Relaxed structures: F-43m SiGe(110) on I41/a SrZnF4(001)

4 cells of SiGe(110) on 3 of SrZnF4(001), with [1-10] along [110]; the film is strained by +4.1% and −1.9% in the plane and −1.0% along its normal. The learned potential PET-MAD placed the film on the substrate, for up to three pairs of terminations. DFT then relaxed up to 6 Å on each side of the interface, with the rest of the substrate held and the rest of the film rigid, and the same atoms of each slab alone.

The strained slab of F-43m SiGe(110) alone (Ge48H8Si48), relaxed in r2SCAN+rVV10:
104
Lattice="5.4266 5.4266 0 -10.8533 5.4266 0 0 0 35.84" pbc="T T F"
Ge -3.776 3.773 6.572
Ge -1.063 6.486 6.572
Ge -7.846 7.843 6.572
Ge -5.133 10.556 6.572
Si 0.804 1.906 7.314
Si -5.979 3.262 7.314
Si 3.518 4.619 7.314
Si -3.265 5.976 7.314
Si -2.893 2.892 8.677
Ge -0.532 3.245 8.713
Ge -7.315 4.601 8.713
Si -0.179 5.605 8.677
Ge 2.181 5.958 8.713
Si -6.963 6.962 8.677
Ge -4.602 7.315 8.713
Si -4.25 9.676 8.677
Ge -3.872 3.87 10.649
Ge -1.158 6.584 10.648
Ge -7.942 7.941 10.649
Ge -5.228 10.654 10.649
Si 0.53 2.182 10.652
Si -6.253 3.538 10.652
Si 3.244 4.895 10.652
Si -3.539 6.252 10.652
Si -2.865 2.865 12.598
Ge -0.488 3.2 12.597
Ge -7.271 4.557 12.597
Si -0.151 5.578 12.598
Ge 2.225 5.913 12.597
Si -6.935 6.935 12.598
Ge -4.558 7.27 12.597
Si -4.221 9.648 12.598
Si 0.527 2.187 14.533
Si -6.256 3.543 14.533
Ge -3.88 3.878 14.533
Si 3.24 4.9 14.533
Si -3.543 6.257 14.533
Ge -1.166 6.592 14.533
Ge -7.949 7.949 14.533
Ge -5.236 10.662 14.533
Si -2.865 2.865 16.469
Ge -0.488 3.2 16.468
Ge -7.271 4.557 16.468
Si -0.151 5.578 16.469
Ge 2.225 5.913 16.468
Si -6.935 6.935 16.469
Ge -4.558 7.27 16.468
Si -4.221 9.648 16.469
Si 0.527 2.187 18.404
Si -6.256 3.543 18.404
Ge -3.88 3.878 18.404
Si 3.24 4.9 18.404
Si -3.543 6.257 18.404
Ge -1.166 6.592 18.404
Ge -7.949 7.949 18.404
Ge -5.236 10.662 18.404
Si -2.865 2.865 20.34
Ge -0.488 3.2 20.34
Ge -7.271 4.557 20.34
Si -0.151 5.578 20.34
Ge 2.225 5.913 20.34
Si -6.935 6.935 20.34
Ge -4.558 7.27 20.34
Si -4.221 9.648 20.34
Si 0.527 2.187 22.276
Si -6.256 3.543 22.276
Ge -3.88 3.878 22.275
Si 3.24 4.9 22.276
Si -3.543 6.257 22.276
Ge -1.166 6.592 22.275
Ge -7.949 7.949 22.275
Ge -5.236 10.662 22.275
Si -2.865 2.867 24.211
Ge -0.487 3.201 24.208
Ge -7.27 4.558 24.208
Si -0.152 5.581 24.211
Ge 2.227 5.914 24.208
Si -6.935 6.937 24.211
Ge -4.557 7.271 24.208
Si -4.222 9.651 24.211
Si 0.532 2.185 26.142
Si -6.252 3.542 26.142
Ge -3.881 3.884 26.14
Si 3.245 4.898 26.142
Si -3.538 6.255 26.142
Ge -1.168 6.598 26.14
Ge -7.951 7.954 26.14
Ge -5.238 10.668 26.14
Si -2.85 2.853 28.034
Ge -0.511 3.225 28.016
Ge -7.294 4.582 28.016
Si -0.137 5.566 28.034
Ge 2.202 5.939 28.016
Si -6.92 6.923 28.034
Ge -4.581 7.295 28.016
Si -4.207 9.636 28.034
H 0.079 2.631 29.306
H -3.428 3.433 29.282
H -6.705 3.987 29.306
H 2.792 5.344 29.306
H -0.715 6.147 29.282
H -3.991 6.701 29.306
H -7.498 7.503 29.282
H -4.785 10.217 29.282
